Relaxed structures from a DFT study of an adlayer of chd on Ir(111)

They can include metastable forms and reference structures, such as a clean host or a free molecule. Learned potentials proposed many of the starting structures, and made any amorphous part.

A slab (C48H64Ir150), relaxed in rev-vdW-DF2 with the first 100 atoms held:
262
Lattice="13.643 0 0 -6.8215 11.8152 0 0 0 30" pbc="T T F"
Ir 1.364 0.788 6
Ir 4.093 0.788 6
Ir 6.821 0.788 6
Ir 9.55 0.788 6
Ir 12.279 0.788 6
Ir 0 3.151 6
Ir 2.729 3.151 6
Ir 5.457 3.151 6
Ir 8.186 3.151 6
Ir 10.914 3.151 6
Ir -1.364 5.514 6
Ir 1.364 5.514 6
Ir 4.093 5.514 6
Ir 6.822 5.514 6
Ir 9.55 5.514 6
Ir -2.729 7.877 6
Ir 0 7.877 6
Ir 2.729 7.877 6
Ir 5.457 7.877 6
Ir 8.186 7.877 6
Ir -4.093 10.24 6
Ir -1.364 10.24 6
Ir 1.364 10.24 6
Ir 4.093 10.24 6
Ir 6.822 10.24 6
Ir 0 0 8.228
Ir 2.729 0 8.228
Ir 5.457 0 8.228
Ir 8.186 0 8.228
Ir 10.914 0 8.228
Ir -1.364 2.363 8.228
Ir 1.364 2.363 8.228
Ir 4.093 2.363 8.228
Ir 6.822 2.363 8.228
Ir 9.55 2.363 8.228
Ir -2.729 4.726 8.228
Ir 0 4.726 8.228
Ir 2.729 4.726 8.228
Ir 5.457 4.726 8.228
Ir 8.186 4.726 8.228
Ir -4.093 7.089 8.228
Ir -1.364 7.089 8.228
Ir 1.364 7.089 8.228
Ir 4.093 7.089 8.228
Ir 6.821 7.089 8.228
Ir -5.457 9.452 8.228
Ir -2.729 9.452 8.228
Ir 0 9.452 8.228
Ir 2.729 9.452 8.228
Ir 5.457 9.452 8.228
Ir 0 1.575 10.456
Ir 2.729 1.575 10.456
Ir 5.457 1.575 10.456
Ir 8.186 1.575 10.456
Ir 10.914 1.575 10.456
Ir -1.364 3.938 10.456
Ir 1.364 3.938 10.456
Ir 4.093 3.938 10.456
Ir 6.822 3.938 10.456
Ir 9.55 3.938 10.456
Ir -2.729 6.301 10.456
Ir 0 6.301 10.456
Ir 2.729 6.301 10.456
Ir 5.457 6.301 10.456
Ir 8.186 6.301 10.456
Ir -4.093 8.665 10.456
Ir -1.364 8.665 10.456
Ir 1.364 8.665 10.456
Ir 4.093 8.665 10.456
Ir 6.821 8.665 10.456
Ir -5.457 11.027 10.456
Ir -2.729 11.027 10.456
Ir 0 11.027 10.456
Ir 2.729 11.027 10.456
Ir 5.457 11.027 10.456
Ir 1.364 0.788 12.684
Ir 4.093 0.788 12.684
Ir 6.821 0.788 12.684
Ir 9.55 0.788 12.684
Ir 12.279 0.788 12.684
Ir 0 3.151 12.684
Ir 2.729 3.151 12.684
Ir 5.457 3.151 12.684
Ir 8.186 3.151 12.684
Ir 10.914 3.151 12.684
Ir -1.364 5.514 12.684
Ir 1.364 5.514 12.684
Ir 4.093 5.514 12.684
Ir 6.822 5.514 12.684
Ir 9.55 5.514 12.684
Ir -2.729 7.877 12.684
Ir 0 7.877 12.684
Ir 2.729 7.877 12.684
Ir 5.457 7.877 12.684
Ir 8.186 7.877 12.684
Ir -4.093 10.24 12.684
Ir -1.364 10.24 12.684
Ir 1.364 10.24 12.684
Ir 4.093 10.24 12.684
Ir 6.822 10.24 12.684
Ir 5.443 0 14.921
Ir 8.188 0.029 14.902
Ir 10.912 0.022 14.931
Ir 13.641 0.001 14.928
Ir 12.265 2.342 14.909
Ir 1.374 2.36 14.931
Ir 4.097 2.357 14.932
Ir 9.543 2.369 14.932
Ir -0.009 4.722 14.909
Ir 2.736 4.735 14.906
Ir 5.456 4.712 14.897
Ir 8.171 4.74 14.928
Ir 10.906 4.719 14.893
Ir -4.087 7.105 14.895
Ir -1.355 7.08 14.896
Ir 1.36 7.078 14.884
Ir 4.117 7.103 14.902
Ir 6.827 7.109 14.901
Ir -5.45 9.469 14.917
Ir -2.733 9.454 14.935
Ir -0.005 9.451 14.897
Ir 2.734 9.48 14.892
Ir 5.468 9.493 14.899
Ir -4.082 11.793 14.926
Ir 6.822 2.382 14.955
Ir -2.693 6.301 17.05
Ir 1.368 8.655 17.037
Ir 4.114 8.656 17.03
Ir 0.03 11.004 17.022
Ir 2.803 1.54 17.08
Ir 0.022 1.569 17.126
Ir -1.335 3.913 17.061
Ir 1.387 3.928 17.069
Ir 9.546 3.964 17.122
Ir 5.427 6.317 17.066
Ir 8.225 6.286 17.07
Ir 2.757 6.357 17.107
Ir -1.329 8.619 17.109
Ir 6.801 8.697 17.111
Ir 5.477 1.526 17.173
Ir 8.194 1.556 17.173
Ir 10.935 1.623 17.228
Ir 4.064 3.938 17.153
Ir 6.794 4.011 17.196
Ir -0.027 6.229 17.179
Ir -4.121 8.615 17.168
Ir -5.414 11.047 17.182
Ir 2.706 11.025 17.156
Ir 5.428 11.021 17.187
Ir -2.67 10.938 17.315
H 1.406 4.669 18.837
H 8.336 6.731 18.811
H 2.549 0.919 18.889
H -1.55 3.393 18.857
H 5.635 5.844 18.933
C 1.581 0.232 19.046
C 0.904 5.733 19.047
C 1.994 6.764 19.027
H 1.456 7.768 19.017
C 8.635 7.926 18.978
H 4.61 9.348 18.961
H 6.247 0.045 19.138
C 0.434 1.19 19.146
C 11.114 2.722 19.064
C 9.982 3.701 19.145
C 5.953 4.72 19.081
C 7.32 8.621 19.149
C -1.177 9.175 19.124
H -0.228 9.778 19.099
C 4.653 10.487 19.117
C 6.163 1.157 19.153
C 7.554 1.697 19.213
H 4.917 2.9 19.177
C 4.662 3.97 19.188
C 3.225 10.949 19.18
H 7.475 2.785 19.254
H 7.531 9.666 19.401
C -2.306 10.122 19.377
H 10.049 0.184 19.481
H 13.196 0.638 19.483
H -3.232 9.547 19.459
H 9.114 3.192 19.568
H -2.438 5.399 19.676
H 1.713 2.75 19.778
H -0.474 7.263 19.962
H 2.646 9.058 19.96
C 0.789 2.275 20.136
C 10.326 4.848 20.062
H 9.502 5.562 20.099
H 6.4 6.942 20.103
H 0.025 3.051 20.195
H 3.568 5.93 20.168
C 2.922 6.804 20.212
H -3.223 7.463 20.214
H 3.605 7.663 20.167
C -0.982 8.185 20.208
C 2.489 10.108 20.211
H 1.397 10.244 20.216
H 4.3 1.534 20.332
H 7.58 5.496 20.325
C -4.272 7.743 20.25
C 6.519 8.008 20.282
C 5.394 1.551 20.369
C 11.422 2.198 20.428
C 6.77 4.757 20.38
C 0.335 5.448 20.39
H 5.513 8.422 20.385
H -4.521 10.438 20.445
C 5.301 10.676 20.446
C -4.957 11.432 20.377
H 8.083 0.108 20.513
C 8.2 1.19 20.492
H 2.888 3.752 20.514
H 7.268 3.793 20.498
C 3.923 4.091 20.467
H -0.562 4.831 20.46
H 6.382 10.781 20.534
H 11.837 1.201 20.56
H 9.265 1.419 20.584
C -2.009 10.734 20.753
H -0.983 11.117 20.776
H -2.675 11.547 21.033
C 8.746 7.874 21.439
C 1.585 0.293 21.509
C 1.006 1.673 21.54
C 5.994 1.797 21.547
C 11.164 2.943 21.522
C 10.582 4.324 21.492
C 0.951 5.862 21.515
C 2.138 6.781 21.532
C -1.37 8.412 21.473
C 4.55 4.406 21.613
C 7.301 8.226 21.589
C 3.084 10.402 21.608
C 4.563 10.646 21.573
C 7.474 1.736 21.739
C 5.926 4.989 21.653
H 5.814 6.07 21.849
H 1.762 7.797 21.767
H 7.214 9.284 21.906
C -2.068 9.672 21.867
H 7.874 2.728 22.031
H -2.409 5.027 22.047
H 0.045 1.643 22.09
H 1.656 2.339 22.139
H 9.63 4.316 22.061
H 2.587 11.278 22.065
H -1.179 7.648 22.237
H -3.114 9.463 22.151
H 2.872 9.563 22.298
H 5.373 2.005 22.424
H 2.818 6.512 22.361
H 6.857 7.646 22.418
H -4.315 7.718 22.355
H 11.358 2.505 22.51
H 6.488 4.598 22.522
H 0.52 5.583 22.483
H 5.068 10.781 22.538
H -5.039 11.624 22.474
H 7.708 1.084 22.604
H 4.001 4.351 22.559
H -1.599 10.101 22.774

A slab (C48H64Ir150), relaxed in rev-vdW-DF2 with the first 100 atoms held:
262
Lattice="13.643 0 0 -6.8215 11.8152 0 0 0 30" pbc="T T F"
Ir 1.364 0.788 6
Ir 4.093 0.788 6
Ir 6.821 0.788 6
Ir 9.55 0.788 6
Ir 12.279 0.788 6
Ir 0 3.151 6
Ir 2.729 3.151 6
Ir 5.457 3.151 6
Ir 8.186 3.151 6
Ir 10.914 3.151 6
Ir -1.364 5.514 6
Ir 1.364 5.514 6
Ir 4.093 5.514 6
Ir 6.822 5.514 6
Ir 9.55 5.514 6
Ir -2.729 7.877 6
Ir 0 7.877 6
Ir 2.729 7.877 6
Ir 5.457 7.877 6
Ir 8.186 7.877 6
Ir -4.093 10.24 6
Ir -1.364 10.24 6
Ir 1.364 10.24 6
Ir 4.093 10.24 6
Ir 6.822 10.24 6
Ir 0 0 8.228
Ir 2.729 0 8.228
Ir 5.457 0 8.228
Ir 8.186 0 8.228
Ir 10.914 0 8.228
Ir -1.364 2.363 8.228
Ir 1.364 2.363 8.228
Ir 4.093 2.363 8.228
Ir 6.822 2.363 8.228
Ir 9.55 2.363 8.228
Ir -2.729 4.726 8.228
Ir 0 4.726 8.228
Ir 2.729 4.726 8.228
Ir 5.457 4.726 8.228
Ir 8.186 4.726 8.228
Ir -4.093 7.089 8.228
Ir -1.364 7.089 8.228
Ir 1.364 7.089 8.228
Ir 4.093 7.089 8.228
Ir 6.821 7.089 8.228
Ir -5.457 9.452 8.228
Ir -2.729 9.452 8.228
Ir 0 9.452 8.228
Ir 2.729 9.452 8.228
Ir 5.457 9.452 8.228
Ir 0 1.575 10.456
Ir 2.729 1.575 10.456
Ir 5.457 1.575 10.456
Ir 8.186 1.575 10.456
Ir 10.914 1.575 10.456
Ir -1.364 3.938 10.456
Ir 1.364 3.938 10.456
Ir 4.093 3.938 10.456
Ir 6.822 3.938 10.456
Ir 9.55 3.938 10.456
Ir -2.729 6.301 10.456
Ir 0 6.301 10.456
Ir 2.729 6.301 10.456
Ir 5.457 6.301 10.456
Ir 8.186 6.301 10.456
Ir -4.093 8.665 10.456
Ir -1.364 8.665 10.456
Ir 1.364 8.665 10.456
Ir 4.093 8.665 10.456
Ir 6.821 8.665 10.456
Ir -5.457 11.027 10.456
Ir -2.729 11.027 10.456
Ir 0 11.027 10.456
Ir 2.729 11.027 10.456
Ir 5.457 11.027 10.456
Ir 1.364 0.788 12.684
Ir 4.093 0.788 12.684
Ir 6.821 0.788 12.684
Ir 9.55 0.788 12.684
Ir 12.279 0.788 12.684
Ir 0 3.151 12.684
Ir 2.729 3.151 12.684
Ir 5.457 3.151 12.684
Ir 8.186 3.151 12.684
Ir 10.914 3.151 12.684
Ir -1.364 5.514 12.684
Ir 1.364 5.514 12.684
Ir 4.093 5.514 12.684
Ir 6.822 5.514 12.684
Ir 9.55 5.514 12.684
Ir -2.729 7.877 12.684
Ir 0 7.877 12.684
Ir 2.729 7.877 12.684
Ir 5.457 7.877 12.684
Ir 8.186 7.877 12.684
Ir -4.093 10.24 12.684
Ir -1.364 10.24 12.684
Ir 1.364 10.24 12.684
Ir 4.093 10.24 12.684
Ir 6.822 10.24 12.684
Ir 5.46 0.023 14.889
Ir 8.187 0.04 14.899
Ir 10.92 0.018 14.916
Ir 13.637 0.002 14.94
Ir 12.289 2.338 14.926
Ir 1.35 2.36 14.916
Ir 4.09 2.392 14.897
Ir 6.818 2.387 14.928
Ir 9.544 2.361 14.925
Ir 0.003 4.714 14.923
Ir 5.451 4.736 14.934
Ir 8.171 4.714 14.91
Ir 10.919 4.709 14.905
Ir -4.095 7.095 14.923
Ir -1.358 7.097 14.902
Ir 1.363 7.076 14.892
Ir 4.083 7.106 14.927
Ir 6.819 7.086 14.9
Ir -5.442 9.444 14.907
Ir -2.735 9.444 14.894
Ir 0.017 9.46 14.915
Ir 2.729 9.472 14.9
Ir 5.465 9.469 14.899
Ir -4.109 11.809 14.895
Ir 2.731 4.745 14.952
Ir 2.752 1.545 17.024
Ir -2.704 6.289 17.041
Ir -2.721 11.03 17.032
Ir 0.004 11.013 17.038
Ir 5.428 1.572 17.129
Ir -1.299 3.913 17.075
Ir 9.568 3.936 17.108
Ir -0.025 6.287 17.13
Ir 5.457 6.327 17.13
Ir 8.243 6.304 17.072
Ir -1.358 8.696 17.121
Ir 1.338 8.675 17.071
Ir 4.137 8.652 17.071
Ir 6.87 8.657 17.061
Ir -5.436 10.981 17.135
Ir 2.693 11.069 17.094
Ir 8.148 1.572 17.185
Ir 10.951 1.603 17.187
Ir 1.381 3.883 17.165
Ir 4.096 3.916 17.171
Ir 6.844 3.997 17.216
Ir 2.71 6.375 17.181
Ir 5.425 10.98 17.164
Ir 0.054 1.489 17.306
Ir -4.058 8.62 17.305
H 4.153 9.083 18.79
H -1.568 3.307 18.898
H 7.977 5.731 18.875
H 1.525 8.243 18.905
C 4.479 10.288 18.946
H 0.498 11.7 18.945
C 1.865 7.112 19.045
C 7.352 1.027 19.103
C 5.918 1.468 19.147
H 2.136 2.403 19.135
C 11.112 2.622 19.053
C 2.062 3.517 19.15
C 9.954 3.572 19.126
C 7.009 5.057 19.07
H 0.884 5.274 19.143
C 3.187 11.014 19.131
C 3.457 4.046 19.21
C 5.878 6.035 19.155
C 0.596 6.333 19.154
C -1.783 8.58 19.161
C -5.419 11.453 19.189
H 2.397 0.132 19.26
H 3.381 5.135 19.269
H -1.598 7.497 19.25
C -3.262 8.801 19.3
H 10.246 0.24 19.378
C 0.344 0.686 19.372
H 13.02 0.181 19.456
H 5.899 2.511 19.468
H 9.08 3.015 19.47
H -3.419 9.878 19.481
H 5.006 5.526 19.566
H -2.482 5.215 19.672
H 7.122 7.694 19.713
H -1.491 11.349 19.855
C 5.169 0.587 20.127
H 4.077 0.727 20.11
C 10.277 4.695 20.078
H 9.469 5.429 20.129
C 6.228 7.164 20.091
H 5.415 7.888 20.131
H -5.291 9.42 20.058
H 2.275 9.352 20.111
H -0.025 9.566 20.142
H 6.213 9.709 20.15
C 5.196 10.06 20.21
H 0.21 3.964 20.326
H 3.487 7.895 20.3
C -1.053 9.231 20.28
C 2.394 10.42 20.278
C -5.485 10.455 20.297
C 7.964 1.22 20.45
C 11.368 2.035 20.403
C 1.303 3.938 20.365
C 7.296 4.505 20.428
C -0.161 6.457 20.414
C 2.664 7.171 20.354
H 1.395 10.842 20.385
H 11.774 1.03 20.508
H 3.947 2.44 20.512
C 4.094 3.521 20.488
H 7.699 3.502 20.549
H -1.153 6.011 20.472
H 3.14 6.197 20.493
H -3.226 7.017 20.488
H 9.038 1.367 20.566
H 5.164 3.722 20.579
C -3.648 8.021 20.567
C 0.661 1.336 20.721
H 1.705 1.662 20.739
H 8.919 7.883 20.745
H 0.033 2.195 20.946
C 4.612 10.242 21.411
C 5.725 0.846 21.546
C 11.099 2.754 21.51
C 10.556 4.15 21.498
C 1.908 4.19 21.539
C 7.035 5.232 21.532
C 6.47 6.62 21.517
C 0.421 6.87 21.548
C -1.621 9.258 21.496
C 7.196 1.141 21.555
C 1.8 7.435 21.61
C 3.185 10.649 21.576
C -5.817 10.8 21.55
C 3.386 4.099 21.73
H 1.713 8.516 21.811
C -2.995 8.726 21.783
C 0.518 0.349 21.895
H 3.128 11.715 21.869
H 5.192 1.688 22.026
H -2.394 4.824 22.039
H 3.807 5.089 21.999
H 9.622 4.169 22.091
H 5.516 6.62 22.082
H 7.13 7.305 22.084
H -3.637 9.559 22.123
H 13.101 0.277 22.209
H -1.302 11.788 22.191
H -1.053 9.647 22.349
H 7.778 10.025 22.326
H 5.21 10.069 22.313
H 1.292 4.444 22.407
H 2.731 10.099 22.419
H 7.67 1.279 22.536
H 11.278 2.298 22.492
H 7.212 4.775 22.514
H -0.144 6.833 22.486
H 2.336 7.027 22.488
H 3.613 3.458 22.605
H -2.948 8.018 22.634
H 1.053 0.766 22.77

A slab (C48H64Ir150), relaxed in rev-vdW-DF2 with the first 100 atoms held:
262
Lattice="13.643 0 0 -6.8215 11.8152 0 0 0 30" pbc="T T F"
Ir 1.364 0.788 6
Ir 4.093 0.788 6
Ir 6.821 0.788 6
Ir 9.55 0.788 6
Ir 12.279 0.788 6
Ir 0 3.151 6
Ir 2.729 3.151 6
Ir 5.457 3.151 6
Ir 8.186 3.151 6
Ir 10.914 3.151 6
Ir -1.364 5.514 6
Ir 1.364 5.514 6
Ir 4.093 5.514 6
Ir 6.822 5.514 6
Ir 9.55 5.514 6
Ir -2.729 7.877 6
Ir 0 7.877 6
Ir 2.729 7.877 6
Ir 5.457 7.877 6
Ir 8.186 7.877 6
Ir -4.093 10.24 6
Ir -1.364 10.24 6
Ir 1.364 10.24 6
Ir 4.093 10.24 6
Ir 6.822 10.24 6
Ir 0 0 8.228
Ir 2.729 0 8.228
Ir 5.457 0 8.228
Ir 8.186 0 8.228
Ir 10.914 0 8.228
Ir -1.364 2.363 8.228
Ir 1.364 2.363 8.228
Ir 4.093 2.363 8.228
Ir 6.822 2.363 8.228
Ir 9.55 2.363 8.228
Ir -2.729 4.726 8.228
Ir 0 4.726 8.228
Ir 2.729 4.726 8.228
Ir 5.457 4.726 8.228
Ir 8.186 4.726 8.228
Ir -4.093 7.089 8.228
Ir -1.364 7.089 8.228
Ir 1.364 7.089 8.228
Ir 4.093 7.089 8.228
Ir 6.821 7.089 8.228
Ir -5.457 9.452 8.228
Ir -2.729 9.452 8.228
Ir 0 9.452 8.228
Ir 2.729 9.452 8.228
Ir 5.457 9.452 8.228
Ir 0 1.575 10.456
Ir 2.729 1.575 10.456
Ir 5.457 1.575 10.456
Ir 8.186 1.575 10.456
Ir 10.914 1.575 10.456
Ir -1.364 3.938 10.456
Ir 1.364 3.938 10.456
Ir 4.093 3.938 10.456
Ir 6.822 3.938 10.456
Ir 9.55 3.938 10.456
Ir -2.729 6.301 10.456
Ir 0 6.301 10.456
Ir 2.729 6.301 10.456
Ir 5.457 6.301 10.456
Ir 8.186 6.301 10.456
Ir -4.093 8.665 10.456
Ir -1.364 8.665 10.456
Ir 1.364 8.665 10.456
Ir 4.093 8.665 10.456
Ir 6.821 8.665 10.456
Ir -5.457 11.027 10.456
Ir -2.729 11.027 10.456
Ir 0 11.027 10.456
Ir 2.729 11.027 10.456
Ir 5.457 11.027 10.456
Ir 1.364 0.788 12.684
Ir 4.093 0.788 12.684
Ir 6.821 0.788 12.684
Ir 9.55 0.788 12.684
Ir 12.279 0.788 12.684
Ir 0 3.151 12.684
Ir 2.729 3.151 12.684
Ir 5.457 3.151 12.684
Ir 8.186 3.151 12.684
Ir 10.914 3.151 12.684
Ir -1.364 5.514 12.684
Ir 1.364 5.514 12.684
Ir 4.093 5.514 12.684
Ir 6.822 5.514 12.684
Ir 9.55 5.514 12.684
Ir -2.729 7.877 12.684
Ir 0 7.877 12.684
Ir 2.729 7.877 12.684
Ir 5.457 7.877 12.684
Ir 8.186 7.877 12.684
Ir -4.093 10.24 12.684
Ir -1.364 10.24 12.684
Ir 1.364 10.24 12.684
Ir 4.093 10.24 12.684
Ir 6.822 10.24 12.684
Ir -0.002 0.002 14.945
Ir 5.463 0.02 14.892
Ir 8.191 0.032 14.903
Ir 10.917 0.019 14.922
Ir 12.281 2.343 14.922
Ir 1.348 2.362 14.923
Ir 4.087 2.39 14.9
Ir 6.82 2.382 14.93
Ir 9.543 2.359 14.928
Ir 0.008 4.717 14.921
Ir 5.451 4.731 14.932
Ir 8.171 4.709 14.907
Ir 10.918 4.707 14.902
Ir -1.355 7.099 14.902
Ir 1.364 7.076 14.893
Ir 4.08 7.103 14.924
Ir 6.816 7.085 14.897
Ir 9.547 7.087 14.912
Ir -2.728 9.444 14.889
Ir -5.454 9.463 14.901
Ir 0.011 9.458 14.924
Ir 2.729 9.47 14.904
Ir 5.462 9.47 14.892
Ir -4.111 11.811 14.896
Ir 2.729 4.741 14.951
Ir 2.756 1.544 17.026
Ir -2.708 6.279 17.035
Ir -2.713 11.027 17.027
Ir 5.43 1.566 17.123
Ir -1.3 3.924 17.062
Ir 9.573 3.94 17.122
Ir -0.033 6.299 17.143
Ir 5.456 6.322 17.12
Ir 8.237 6.295 17.06
Ir -4.087 8.638 17.141
Ir 4.14 8.647 17.064
Ir 1.336 8.67 17.075
Ir 6.862 8.669 17.054
Ir 0.008 11 17.05
Ir 2.713 11.049 17.112
Ir 8.152 1.558 17.187
Ir 10.938 1.611 17.193
Ir 1.383 3.9 17.187
Ir 4.097 3.91 17.168
Ir 6.846 3.988 17.221
Ir 2.707 6.367 17.181
Ir -1.365 8.671 17.171
Ir -5.425 10.993 17.209
Ir 5.435 10.98 17.155
Ir 0.02 1.515 17.258
H 4.292 9.088 18.804
H 7.985 5.728 18.868
H 1.563 8.256 18.905
H 0.493 11.619 18.921
H -1.609 3.19 18.971
C 1.877 7.114 19.041
C 4.581 10.282 18.97
H 2.383 0.609 19.061
C 7.348 0.96 19.076
C 5.918 1.403 19.137
C 11.052 2.584 19.105
C 7.015 5.063 19.071
H 0.806 5.315 19.145
C 5.878 6.037 19.14
C -3.453 8.827 19.13
C 3.257 10.963 19.144
H 2.074 2.496 19.197
C 2.067 3.6 19.192
C 9.943 3.595 19.152
C 3.49 4.048 19.209
C 0.58 6.386 19.174
C -2.007 8.422 19.159
H -3.447 9.922 19.222
C -5.333 11.749 19.243
C 0.265 0.797 19.324
H 3.473 5.138 19.262
H -1.972 7.321 19.258
H 10.267 0.199 19.378
H 13.024 0.159 19.397
H 5.912 2.439 19.475
H 9.034 3.088 19.488
H 5.02 5.523 19.57
H 7.05 7.763 19.598
H -2.379 5.139 19.766
H -1.513 11.277 19.807
C 6.208 7.201 20.033
H 9.203 7.158 20.047
C 5.169 0.511 20.108
H 4.084 0.676 20.113
C 10.324 4.691 20.125
H 5.366 7.891 20.084
H 2.369 9.284 20.11
H 9.581 5.492 20.162
H 6.401 9.864 20.185
C 5.342 10.114 20.233
C 2.706 7.152 20.332
H 3.543 7.857 20.252
C -4.219 8.207 20.277
H -0.392 9.498 20.33
C 2.474 10.348 20.287
C 7.965 1.145 20.418
C 1.382 4.072 20.44
C 7.291 4.539 20.444
C -0.143 6.569 20.444
H 8.458 8.713 20.395
C -1.391 9.056 20.366
H 1.463 10.75 20.398
H 9.034 1.316 20.524
C 11.194 1.959 20.453
H 3.942 2.418 20.508
C 4.141 3.493 20.468
H 5.221 3.645 20.52
H 0.295 4.147 20.461
H -1.167 6.208 20.529
H 3.164 6.17 20.453
C -4.993 11.11 20.547
H 11.568 0.942 20.555
C 0.368 1.589 20.621
H 7.659 3.525 20.597
H -4.108 10.489 20.603
H 1.376 1.984 20.724
H -0.332 2.416 20.688
C 4.722 10.234 21.425
C 5.742 0.731 21.528
C 7.206 1.06 21.529
C 10.5 4.109 21.549
C 7.055 5.314 21.522
C 6.533 6.718 21.465
C -2.102 9.029 21.507
C 10.921 2.672 21.562
C 2.039 4.279 21.594
C 0.481 6.953 21.566
C 1.892 7.426 21.613
C -3.416 8.304 21.615
C 3.272 10.577 21.583
C 3.517 4.122 21.729
C -5.579 11.411 21.724
C 0.238 0.689 21.852
H 7.251 7.408 21.949
H 1.872 8.501 21.852
H 3.18 11.636 21.894
H 12.857 0.314 22.006
H 5.194 1.54 22.046
H 3.996 5.098 21.953
H -3.216 7.278 21.987
H 9.557 4.216 22.115
H -2.402 4.71 22.113
H 5.622 6.778 22.093
H -1.256 11.645 22.144
H 5.314 10.1 22.337
H -4.043 8.772 22.394
H -1.679 9.442 22.429
H 2.844 10.006 22.424
H 7.683 1.213 22.505
H 11.041 2.196 22.543
H 1.463 4.555 22.483
H 7.221 4.888 22.519
H -0.079 6.973 22.507
H 2.42 6.959 22.466
H 3.754 3.489 22.605
H -5.205 10.927 22.633
H 0.474 1.296 22.748
